Relaxed structures: Ia-3 Tm2O3(110) on Fd-3m Si(110)

1 cell of Tm2O3(110) on 4 of Si(110), with [1-11] along [1-1-1]; the film is strained by +4.8% and +4.8% in the plane and −4.2% along its normal. The learned potential PET-MAD placed the film on the substrate, for up to three pairs of terminations. DFT then relaxed up to 6 Å on each side of the interface, with the rest of the substrate held and the rest of the film rigid, and the same atoms of each slab alone.

The interface (8 H, 60 O, 96 Si and 40 Tm atoms), relaxed in r2SCAN+rVV10:
204
Lattice="7.6806 5.431 0 -7.6806 5.431 0 0 0 53.76" pbc="T T F"
H 0.008 2.223 6.535
H -5.749 4.58 6.535
H -1.909 4.58 6.535
H 1.932 4.58 6.535
H 5.772 4.58 6.535
H -3.832 7.654 6.535
H 0.008 7.654 6.535
H 3.848 7.654 6.535
Si 0.008 1.355 7.752
Si -5.753 5.451 7.751
Si -1.913 5.451 7.751
Si 1.927 5.451 7.751
Si 5.768 5.451 7.751
Si -3.832 6.786 7.752
Si 0.008 6.786 7.752
Si 3.849 6.786 7.752
Si -5.754 4.077 9.65
Si -1.914 4.077 9.65
Si 1.927 4.077 9.65
Si 5.767 4.077 9.65
Si -3.834 2.723 9.651
Si 0.006 2.723 9.651
Si 3.846 2.723 9.651
Si 0.006 8.154 9.651
Si 0.004 1.359 11.564
Si -5.758 5.435 11.565
Si -1.918 5.435 11.565
Si 1.922 5.435 11.565
Si 5.763 5.435 11.565
Si -3.836 6.79 11.564
Si 0.004 6.79 11.564
Si 3.844 6.79 11.564
Si -3.84 2.716 13.478
Si 0 2.716 13.478
Si 3.84 2.715 13.478
Si -5.76 4.073 13.478
Si -1.92 4.073 13.478
Si 1.92 4.073 13.478
Si 5.76 4.073 13.478
Si 0 8.146 13.478
Si 0 1.358 15.398
Si -5.76 5.431 15.398
Si -1.92 5.431 15.398
Si 1.92 5.431 15.398
Si 5.76 5.431 15.398
Si -3.84 6.789 15.398
Si 0 6.789 15.398
Si 3.84 6.789 15.398
Si -3.84 2.715 17.319
Si 0 2.716 17.319
Si 3.84 2.716 17.319
Si -5.76 4.073 17.319
Si -1.92 4.073 17.319
Si 1.92 4.073 17.319
Si 5.76 4.073 17.319
Si 0 8.146 17.319
Si 0 1.358 19.239
Si -5.76 5.431 19.239
Si -1.92 5.431 19.239
Si 1.92 5.431 19.239
Si 5.76 5.431 19.239
Si -3.84 6.789 19.239
Si 0 6.789 19.239
Si 3.84 6.789 19.239
Si -3.84 2.715 21.159
Si 0 2.716 21.159
Si 3.84 2.715 21.159
Si -5.76 4.073 21.159
Si -1.92 4.073 21.159
Si 1.92 4.073 21.159
Si 5.76 4.073 21.159
Si 0 8.146 21.159
Si 0 1.358 23.079
Si -5.76 5.431 23.079
Si -1.92 5.431 23.079
Si 1.92 5.431 23.079
Si 5.76 5.431 23.079
Si -3.84 6.789 23.079
Si 0 6.789 23.079
Si 3.84 6.789 23.079
Si -3.84 2.721 24.982
Si 0.002 2.709 24.997
Si 3.838 2.743 24.962
Si -5.771 4.085 25.028
Si -1.92 4.065 25.003
Si 1.919 4.078 25.023
Si 5.772 4.092 25.05
Si 0 8.161 24.96
Si -3.879 6.793 26.828
Si 0.007 6.766 26.818
Si -1.948 5.475 26.894
Si 3.878 6.756 26.862
Si -0.007 1.431 26.964
Si -5.791 5.441 26.985
Si 1.94 5.437 26.974
Si 5.801 5.415 27.054
Si -1.988 4.113 28.797
Si 0.027 7.938 28.803
Si -3.854 7.999 28.799
Si 3.879 8.08 28.768
Si 1.913 9.307 28.793
Si -0.032 2.787 28.901
Si 1.987 4.019 28.881
Si -1.907 9.238 28.878
O -2.102 4.954 30.332
O -5.779 4.563 30.36
O 5.749 4.441 30.491
O 2.075 4.841 30.472
Tm -0.029 0.437 30.703
Tm -0.028 5.711 30.675
Tm 4.154 6.044 30.673
Tm -4.231 6.131 30.935
O 1.585 1.578 31.341
O -1.714 1.472 31.43
O 0.039 7.306 32.103
Tm -2.218 3.359 32.19
O 3.438 7.266 32.219
Tm 1.88 3.324 32.409
O -3.707 7.813 32.372
Tm 1.826 8.77 32.376
O -0.196 4.453 32.478
Tm -1.681 8.748 32.602
O -4.003 4.773 32.668
O 0.101 10.151 32.664
Tm 0.216 6.107 33.998
O 1.597 1.873 34.088
O -1.996 2.334 34.065
O 2.154 4.829 34.145
O 5.342 4.825 34.18
Tm 3.749 6.449 34.228
Tm -3.937 6.517 34.204
Tm -0.393 0.706 34.332
O -1.731 7.318 34.34
O 1.744 7.727 34.345
O -3.831 4.839 35.645
Tm 1.536 3.377 35.743
O -0.302 4.868 35.72
O 0.051 9.903 35.852
Tm -2.03 3.43 35.952
Tm -2.027 8.859 35.952
O -4.111 7.817 36.053
O 3.924 7.421 36.183
Tm 2.087 8.912 36.161
O -0.231 2.019 36.257
O 1.894 4.572 37.533
O 5.396 4.997 37.537
Tm -3.687 6.145 37.506
Tm -0.123 0.331 37.71
Tm -0.117 5.826 37.704
O -1.695 7.438 37.667
O 1.462 7.446 37.744
O -2.116 4.587 37.88
O -5.628 5.01 37.877
Tm 3.458 6.133 37.906
O 0.002 2.023 39.154
O -4.133 7.429 39.237
Tm -2.299 8.897 39.257
O 3.891 7.819 39.354
Tm 1.813 3.429 39.462
Tm 1.811 8.862 39.463
O -0.271 9.904 39.571
Tm -1.755 3.392 39.666
O 0.079 4.86 39.688
O 3.624 4.836 39.769
Tm 0.165 0.727 41.018
O 1.569 7.281 41.047
O -1.942 7.701 41.045
O -5.521 4.843 41.182
Tm -3.941 6.463 41.221
Tm 3.747 6.529 41.213
O -2.362 4.848 41.258
O -1.773 1.861 41.386
O 1.728 2.286 41.392
Tm -0.372 6.143 41.418
O 3.825 4.836 42.742
Tm 1.538 8.833 42.846
O -0.275 10.33 42.832
Tm -2.021 3.437 43.049
O 0.052 4.48 42.978
Tm -2.017 8.848 43.037
O 3.573 7.816 43.127
Tm 2.106 3.458 43.244
O -3.766 7.386 43.306
O -0.216 7.425 43.374
O -5.789 4.592 44.708
Tm 3.997 6.195 44.682
O -1.723 2.013 44.779
O -2.282 4.97 44.756
Tm -0.116 0.406 44.915
O 1.528 2.04 45.002
O 5.597 4.539 45.009
Tm -0.117 5.751 44.993
O 2.065 4.955 45.079
Tm -4.156 6.218 45.282
Tm -2.381 3.502 46.427
O -0.049 7.493 46.356
O 3.53 7.473 46.379
Tm 1.82 3.457 46.567
Tm 1.852 8.938 46.59
O -0.244 4.124 46.708
O -3.771 8.021 46.663
Tm -1.639 8.828 46.752
O -0.009 10.283 46.896
O -4.078 4.78 46.959

The strained slab of Ia-3 Tm2O3(110) alone (60 O and 40 Tm atoms), relaxed in r2SCAN+rVV10:
100
Lattice="7.6806 5.431 0 -7.6806 5.431 0 0 0 30.24" pbc="T T F"
O -5.898 4.531 6.994
O -2.215 5.228 7.118
O -1.756 1.858 7.189
Tm 4.144 6.016 7.157
Tm -0.048 0.337 7.309
O 2.08 5.106 7.29
Tm -0.097 5.663 7.308
O 1.489 1.797 7.45
O 5.603 4.57 7.364
Tm -4.309 5.985 7.448
O 0.006 7.373 8.509
Tm -2.269 3.424 8.564
O 3.583 7.378 8.677
Tm 1.916 3.387 8.786
O -3.758 7.758 8.806
Tm 1.803 8.806 8.833
O -0.207 4.447 8.98
Tm -1.755 8.768 9.098
O -4.139 4.803 9.199
O 0.084 10.232 9.208
O 1.59 1.871 10.521
O -1.941 2.317 10.471
Tm 0.227 6.117 10.499
O 2.161 4.843 10.637
O 5.32 4.833 10.699
Tm -3.947 6.529 10.681
Tm 3.753 6.47 10.694
O -1.735 7.29 10.842
O 1.745 7.704 10.831
Tm -0.37 0.73 10.88
O -3.811 4.837 12.123
Tm 1.556 3.375 12.221
O -0.282 4.866 12.197
O 0.071 9.901 12.33
Tm -2.01 3.428 12.429
Tm -2.008 8.857 12.429
O -4.091 7.815 12.531
Tm 2.107 8.91 12.638
O -0.211 2.017 12.735
O 3.944 7.419 12.661
O 1.914 4.57 14.011
O 5.416 4.995 14.015
Tm -3.667 6.143 13.984
O -1.675 7.436 14.144
Tm -0.103 0.329 14.188
Tm -0.097 5.824 14.182
O 1.482 7.444 14.222
O -2.096 4.584 14.358
O -5.608 5.008 14.355
Tm 3.478 6.13 14.384
O 0.022 2.021 15.632
O -4.114 7.427 15.715
Tm -2.279 8.895 15.735
O 3.911 7.817 15.832
Tm 1.833 3.427 15.94
Tm 1.831 8.86 15.941
O -0.251 9.902 16.049
Tm -1.735 3.39 16.144
O 3.643 4.834 16.247
O 0.098 4.858 16.166
Tm 0.185 0.725 17.496
O 1.588 7.279 17.525
O -1.923 7.699 17.523
O -5.501 4.841 17.66
O -2.342 4.846 17.736
Tm -3.921 6.461 17.699
Tm 3.767 6.527 17.691
O -1.753 1.859 17.864
O 1.748 2.284 17.87
Tm -0.353 6.141 17.896
O 3.845 4.834 19.22
Tm 1.558 8.831 19.324
O -0.256 10.329 19.31
Tm -2.001 3.435 19.527
O 0.072 4.478 19.456
Tm -1.998 8.846 19.515
O 3.593 7.814 19.605
Tm 2.126 3.456 19.722
O -3.747 7.384 19.784
O -0.196 7.423 19.851
O -5.769 4.59 21.186
O -2.262 4.968 21.234
Tm 4.017 6.193 21.16
O -1.703 2.011 21.257
Tm -0.096 0.404 21.393
O 1.548 2.038 21.48
O 5.617 4.537 21.487
Tm -0.097 5.749 21.471
O 2.085 4.953 21.557
Tm -4.136 6.216 21.759
O -0.029 7.491 22.834
Tm -2.361 3.5 22.905
O 3.55 7.471 22.857
Tm 1.84 3.455 23.045
O -3.752 8.019 23.141
Tm 1.871 8.936 23.067
O -0.225 4.122 23.186
Tm -1.619 8.826 23.23
O -4.058 4.778 23.437
O 0.011 10.281 23.373

The interface (8 H, 60 O, 96 Si and 40 Tm atoms), relaxed in r2SCAN+rVV10:
204
Lattice="7.6806 5.431 0 -7.6806 5.431 0 0 0 53.76" pbc="T T F"
H 0.008 2.223 6.514
H -5.749 4.58 6.514
H -1.909 4.58 6.514
H 1.932 4.58 6.514
H 5.772 4.58 6.514
H -3.832 7.654 6.514
H 0.008 7.654 6.514
H 3.848 7.654 6.514
Si 0.008 1.355 7.731
Si -5.753 5.451 7.73
Si -1.913 5.451 7.73
Si 1.927 5.451 7.73
Si 5.768 5.451 7.73
Si -3.832 6.786 7.731
Si 0.008 6.786 7.731
Si 3.849 6.786 7.731
Si -3.834 2.723 9.63
Si 0.006 2.723 9.63
Si 3.846 2.723 9.63
Si -5.754 4.077 9.629
Si -1.914 4.077 9.629
Si 1.927 4.077 9.629
Si 5.767 4.077 9.629
Si 0.006 8.154 9.63
Si 0.004 1.359 11.543
Si -5.758 5.435 11.544
Si -1.918 5.435 11.544
Si 1.922 5.435 11.544
Si 5.763 5.435 11.544
Si -3.836 6.79 11.543
Si 0.004 6.79 11.543
Si 3.844 6.79 11.543
Si -3.84 2.716 13.457
Si 0 2.716 13.457
Si 3.84 2.715 13.457
Si -5.76 4.073 13.457
Si -1.92 4.073 13.457
Si 1.92 4.073 13.457
Si 5.76 4.073 13.457
Si 0 8.146 13.457
Si 0 1.358 15.378
Si -5.76 5.431 15.378
Si -1.92 5.431 15.378
Si 1.92 5.431 15.378
Si 5.76 5.431 15.378
Si -3.84 6.789 15.378
Si 0 6.789 15.378
Si 3.84 6.789 15.378
Si -3.84 2.715 17.298
Si 0 2.716 17.298
Si 3.84 2.716 17.298
Si -5.76 4.073 17.298
Si -1.92 4.073 17.298
Si 1.92 4.073 17.298
Si 5.76 4.073 17.298
Si 0 8.146 17.298
Si 0 1.358 19.218
Si -5.76 5.431 19.218
Si -1.92 5.431 19.218
Si 1.92 5.431 19.218
Si 5.76 5.431 19.218
Si -3.84 6.789 19.218
Si 0 6.789 19.218
Si 3.84 6.789 19.218
Si -3.84 2.715 21.138
Si 0 2.716 21.138
Si 3.84 2.715 21.138
Si -5.76 4.073 21.138
Si -1.92 4.073 21.138
Si 1.92 4.073 21.138
Si 5.76 4.073 21.138
Si 0 8.146 21.138
Si 0 1.358 23.058
Si -5.76 5.431 23.058
Si -1.92 5.431 23.058
Si 1.92 5.431 23.058
Si 5.76 5.431 23.058
Si -3.84 6.789 23.058
Si 0 6.789 23.058
Si 3.84 6.789 23.058
Si -0.026 2.719 24.99
Si 3.849 2.723 25.004
Si -1.942 4.076 24.974
Si 1.913 4.051 24.975
Si 0.015 8.126 25.005
Si 3.83 8.119 25.025
Si -1.906 9.491 24.952
Si 1.923 9.489 24.951
Si -5.771 5.462 26.813
Si -0.019 1.354 26.897
Si -1.914 5.419 26.901
Si 5.742 5.392 26.877
Si -3.842 6.78 26.916
Si 1.929 5.386 26.952
Si 0.009 6.766 26.954
Si 3.845 6.78 27.013
Si 1.832 3.684 28.579
Si -1.922 9.428 28.739
Si -3.861 2.925 28.821
Si -5.747 4.264 28.779
Si 0.086 8.277 28.778
Si -1.911 4.179 28.871
Si -0.163 2.582 28.95
Si -3.802 8.073 28.973
O 0.18 7.536 30.302
O -3.764 7.239 30.445
O 3.754 7.605 30.355
Tm 5.542 6.144 30.684
Tm 1.991 6.161 30.853
Tm -6.036 6.274 30.858
Tm -1.528 6.172 31.003
O 3.786 5.021 31.291
O 0.271 5.058 31.332
O 7.44 5.361 31.309
Tm 0.265 8.997 32.299
O -1.926 2.012 32.386
O 1.716 2.408 32.381
Tm -3.804 3.242 32.483
Tm 3.851 3.184 32.464
O -5.433 4.884 32.461
O -2.247 4.845 32.613
O 1.926 7.405 32.61
O -1.658 7.761 32.586
Tm -0.266 3.539 32.727
O 3.979 4.807 34.015
Tm -6.012 6.289 34.1
O -0.156 10.175 34.095
O 0.177 5.209 34.245
Tm 5.772 6.233 34.284
Tm -1.897 6.26 34.304
O -3.963 7.323 34.365
Tm 2.223 6.214 34.493
O 4.013 7.711 34.49
O -0.101 2.214 34.585
Tm 4.133 3.55 35.859
O -2.145 4.673 35.888
O -5.656 5.093 35.886
O -1.553 7.666 36.023
Tm 0.034 3.92 36.054
O 1.606 7.671 36.099
Tm 0.026 9.286 36.062
O 2.195 4.684 36.227
O 5.696 5.109 36.233
Tm -4.085 3.535 36.259
O 0.137 2.231 37.507
Tm -2.177 6.2 37.605
O -4.015 7.691 37.582
O 4.018 7.295 37.714
Tm -5.743 6.253 37.814
Tm 1.94 6.251 37.814
O -0.144 5.209 37.916
Tm 6.054 6.304 38.023
O 0.211 10.244 38.045
O -3.944 4.842 38.12
Tm 0.28 3.537 39.369
O -1.819 7.395 39.395
O 1.683 7.82 39.399
O 2.273 4.83 39.529
Tm -3.836 3.154 39.572
Tm 3.85 3.218 39.567
O 5.43 4.838 39.607
O 1.852 1.978 39.742
O -1.66 2.402 39.74
Tm -0.255 8.955 39.769
O -3.711 4.846 41.017
O -0.166 4.821 41.099
Tm 1.669 6.289 41.119
O 0.178 10.642 41.217
Tm -1.9 6.252 41.325
Tm 5.778 6.254 41.325
O 3.696 7.296 41.434
Tm -5.468 6.215 41.529
O -3.635 7.683 41.551
O -0.089 7.659 41.631
Tm -3.552 3.557 42.952
O 5.521 4.673 42.977
O 2.033 5.106 43.002
O -1.557 2.227 43.112
Tm 0.018 3.867 43.141
O 1.617 2.23 43.204
Tm 0.043 9.331 43.152
Tm 3.576 3.503 43.34
O -5.503 4.7 43.309
O -1.973 5.159 43.361
O 0.19 7.632 44.69
O 3.695 7.666 44.695
Tm 5.543 6.178 44.774
O -3.695 7.284 44.923
Tm -5.803 6.217 45.093
Tm 1.96 6.203 45.053
O -0.147 10.576 45.073
O 0.19 4.727 45.222
Tm -1.653 6.245 45.341
O 3.779 4.78 45.367
O -5.401 4.651 46.519
Tm 0.379 8.828 46.519
O -1.817 1.923 46.597
O 1.709 2.486 46.689
Tm 3.866 3.091 46.663
Tm -3.849 3.16 46.672
Tm -0.347 3.401 46.843
O -2.142 4.696 46.803
O -1.701 8.04 46.876
O 1.969 7.326 46.95

The strained slab of Ia-3 Tm2O3(110) alone (60 O and 40 Tm atoms), relaxed in r2SCAN+rVV10:
100
Lattice="7.6806 5.431 0 -7.6806 5.431 0 0 0 30.24" pbc="T T F"
O 0.155 7.645 7.002
O 3.736 7.668 7.069
Tm 5.347 6.245 7.241
O 7.505 5.464 7.336
O -3.691 6.954 7.285
Tm -5.748 6.302 7.407
Tm 1.874 6.397 7.391
Tm -1.54 6.394 7.549
O 3.783 4.926 7.607
O 0.217 4.966 7.598
Tm 0.224 9.092 8.627
O 1.664 2.384 8.799
O -1.882 2.003 8.891
Tm 3.846 3.158 8.893
O -5.47 4.894 8.912
Tm -3.817 3.265 8.983
O -2.214 4.866 9.101
O -1.654 7.846 9.141
Tm -0.283 3.64 9.198
O 1.857 7.491 9.202
O 3.966 4.865 10.47
O -0.183 10.282 10.539
Tm -6.074 6.333 10.602
O 0.168 5.253 10.704
Tm -1.933 6.301 10.797
Tm 5.754 6.284 10.809
O -4.004 7.358 10.853
Tm 2.214 6.268 10.995
O 4.016 7.741 11.007
O -0.089 2.282 11.077
Tm 4.108 3.596 12.345
O -2.169 4.719 12.374
O -5.68 5.139 12.373
Tm 0.009 3.967 12.541
O -1.578 7.712 12.509
Tm 0.002 9.332 12.548
O 1.581 7.717 12.585
Tm -4.11 3.581 12.745
O 2.17 4.73 12.714
O 5.671 5.155 12.72
O 0.112 2.277 13.994
Tm -2.201 6.246 14.092
O -4.04 7.737 14.069
O 3.994 7.341 14.201
Tm -5.767 6.299 14.301
Tm 1.916 6.297 14.301
O -0.168 5.255 14.402
Tm 6.03 6.35 14.51
O 0.186 10.29 14.532
O -3.969 4.888 14.606
Tm 0.256 3.583 15.855
O -1.843 7.441 15.882
O 1.659 7.866 15.886
O 2.248 4.876 16.016
Tm -3.861 3.2 16.059
Tm 3.826 3.264 16.053
O 5.405 4.884 16.093
O 1.827 2.024 16.229
O -1.685 2.448 16.227
Tm -0.279 9.002 16.255
O -3.736 4.892 17.503
O -0.19 4.867 17.586
Tm 1.644 6.335 17.606
O 0.153 10.688 17.703
Tm -1.924 6.298 17.811
Tm 5.754 6.3 17.812
O 3.672 7.342 17.921
Tm -5.492 6.261 18.016
O -3.659 7.729 18.037
O -0.114 7.705 18.118
Tm -3.577 3.604 19.439
O 5.497 4.72 19.464
O 2.009 5.152 19.488
O -1.581 2.273 19.598
Tm -0.007 3.913 19.628
Tm 0.018 9.377 19.638
O 1.593 2.276 19.691
Tm 3.552 3.549 19.826
O -5.527 4.747 19.796
O -1.998 5.205 19.847
O 0.166 7.678 21.176
O 3.671 7.712 21.182
Tm 5.519 6.224 21.261
O -3.719 7.33 21.41
Tm 1.936 6.249 21.539
Tm -5.827 6.263 21.58
O -0.171 10.622 21.559
O 0.166 4.773 21.708
Tm -1.677 6.291 21.828
O 3.754 4.826 21.854
O -5.425 4.697 23.006
Tm 0.355 8.874 23.005
O -1.842 1.969 23.084
Tm 3.842 3.137 23.15
O 1.685 2.533 23.176
Tm -3.873 3.206 23.158
Tm -0.371 3.447 23.329
O -2.166 4.742 23.289
O 1.945 7.372 23.437
O -1.725 8.086 23.363
